Relaxed point defects in Mg6ZnIn5 (P2/m)

Each is one defect in a periodic cell, named by the atoms that it adds and removes. Nearby atoms may have rearranged, and its site needn't be the most stable one. Unless it was free, the lattice is the bulk crystal's, which may come from another functional.

One interstitial H atom (HIn15Mg18Zn3), relaxed in r2SCAN with the lattice free:
37
Lattice="-5.2735 6.2486 0.0188 -5.1801 -0.095 -7.7452 -5.5877 -12.7616 -0.0094" pbc="T T T"
Zn -7.851 -0.111 -7.734
Mg -10.417 1.423 -7.733
H -12.182 -1.016 -7.055
Mg -7.176 -8.028 -5.266
In -9.849 -9.659 -5.178
Mg -12.524 -8.091 -5.232
In -9.78 -6.479 -5.247
Mg -12.474 -4.978 -5.222
Mg -7.101 -4.837 -5.176
In -9.781 -3.293 -5.169
Mg -7.067 -1.658 -5.224
In -9.669 -0.112 -5.166
In -4.298 -0.048 -5.21
Mg -7.007 1.466 -5.218
In -9.642 3.072 -5.112
In -6.357 -9.579 -2.631
Mg -9.008 -8.044 -2.561
In -11.697 -6.528 -2.578
In -6.355 -6.41 -2.551
Mg -9.005 -4.936 -2.597
In -6.249 -3.242 -2.569
In -6.119 3.062 -2.617
Mg -8.894 -1.697 -2.523
Mg -3.468 -1.6 -2.51
In -6.174 -0.085 -2.545
Mg -8.841 1.446 -2.543
Mg -3.426 1.535 -2.531
Zn -2.948 -6.293 -0.155
In -8.203 -3.518 -0.062
Mg -5.615 -11.235 -0.049
In -8.211 -9.568 -0.01
Mg -5.485 -7.975 -0.032
Zn -8.19 -6.492 -0.023
Mg -5.45 -4.852 -0.012
In -2.678 -3.271 -0.002
Mg -5.312 -1.635 -0.002
Mg -5.315 4.706 -0.001
